Relaxed structures: AlP/GaAs0.875P0.125 on GaP(110)

Each layer is strained to the substrate's lattice, and an alloy is one quasirandom cell.

A superlattice of the two layers (Al32As28Ga32P36), relaxed in r2SCAN:
128
Lattice="7.6863 0 0 0 10.87 0 0 0 31.7413" pbc="T T T"
Al 3.845 0.004 0.952
P 1.929 4.046 0.959
P 5.758 4.046 0.977
Al 3.847 5.402 0.999
Al 7.683 5.389 0.986
P 1.931 9.511 0.979
P 5.755 9.508 0.956
Al 7.685 10.836 1.007
P 0.001 1.341 2.92
P 3.842 1.34 2.899
Al 1.923 2.702 2.9
Al 5.764 2.696 2.908
P 0.001 6.772 2.9
P 3.843 6.772 2.915
Al 1.925 8.135 2.898
Al 5.762 8.134 2.883
P 1.921 4.057 4.836
P 5.766 4.057 4.84
Al 0 5.424 4.84
Al 3.844 5.42 4.847
P 1.921 9.488 4.836
P 5.766 9.486 4.826
Al 0.001 10.853 4.846
Al 3.843 10.852 4.833
P 0 1.337 6.78
P 3.844 1.336 6.771
Al 1.922 2.703 6.772
Al 5.765 2.702 6.774
P 0 6.774 6.778
P 3.844 6.774 6.781
Al 1.922 8.138 6.774
Al 5.765 8.139 6.77
P 1.922 4.055 8.709
P 5.765 4.055 8.709
Al 0 5.421 8.714
Al 3.844 5.421 8.715
P 1.922 9.491 8.709
P 5.765 9.491 8.709
Al 0 10.855 8.715
Al 3.844 10.856 8.711
Al 1.922 2.701 10.644
Al 5.765 2.701 10.642
Al 1.922 8.138 10.643
Al 5.765 8.139 10.647
P 0 1.337 10.652
P 3.844 1.336 10.652
P 0 6.773 10.652
P 3.844 6.773 10.652
P 1.922 4.056 12.577
P 5.765 4.056 12.573
Al 0 5.415 12.587
Al 3.844 5.415 12.587
P 1.922 9.492 12.575
P 5.765 9.492 12.585
Al 0.001 10.852 12.588
Al 3.843 10.851 12.591
P 0.001 1.346 14.513
P 3.842 1.348 14.519
Al 1.92 2.696 14.502
Al 5.767 2.69 14.492
P 0.001 6.778 14.515
P 3.843 6.778 14.512
Al 1.921 8.122 14.492
Al 5.765 8.121 14.506
Ga 3.846 0.055 16.487
Ga 7.683 0.052 16.481
As 1.921 4.067 16.518
As 5.766 4.063 16.5
Ga 3.848 5.5 16.488
Ga 7.681 5.505 16.498
As 1.922 9.493 16.5
As 5.764 9.488 16.523
As 7.678 1.339 18.538
Ga 5.761 2.764 18.543
As 3.854 6.801 18.543
As 3.85 1.332 18.559
Ga 1.925 2.75 18.556
As 7.675 6.807 18.559
Ga 1.926 8.21 18.556
Ga 5.759 8.251 18.618
Ga 3.882 0.048 20.635
Ga 7.645 0.009 20.574
As 1.928 4.053 20.591
As 5.758 4.055 20.588
Ga 0.001 5.464 20.583
Ga 3.842 5.477 20.571
As 1.93 9.521 20.592
P 5.754 9.531 20.601
P 3.85 1.35 22.61
As 7.681 1.342 22.602
Ga 1.963 2.713 22.612
Ga 5.725 2.723 22.615
As 3.853 6.798 22.599
As 7.676 6.796 22.602
Ga 1.92 8.194 22.614
Ga 5.765 8.233 22.568
Ga 7.681 0.041 24.642
Ga 3.848 0.078 24.596
As 1.928 4.063 24.642
As 5.759 4.056 24.642
Ga 3.852 5.488 24.641
Ga 7.677 5.479 24.638
As 1.931 9.517 24.641
As 5.755 9.509 24.642
As 3.849 1.335 26.68
As 7.68 1.343 26.682
Ga 1.926 2.75 26.688
Ga 5.759 2.76 26.686
As 3.853 6.799 26.68
As 7.676 6.804 26.681
Ga 1.929 8.207 26.684
Ga 5.756 8.245 26.73
Ga 3.882 0.048 28.749
Ga 7.643 0.011 28.706
As 1.928 4.058 28.725
As 5.758 4.059 28.729
Ga 0.001 5.475 28.712
Ga 3.842 5.485 28.708
As 1.929 9.517 28.727
P 5.754 9.526 28.719
P 3.851 1.334 30.733
As 7.679 1.329 30.741
Ga 1.964 2.714 30.748
As 3.854 6.792 30.742
As 7.675 6.792 30.739
Ga 5.765 8.246 30.703
Ga 5.723 2.728 30.764
Ga 1.921 8.205 30.764
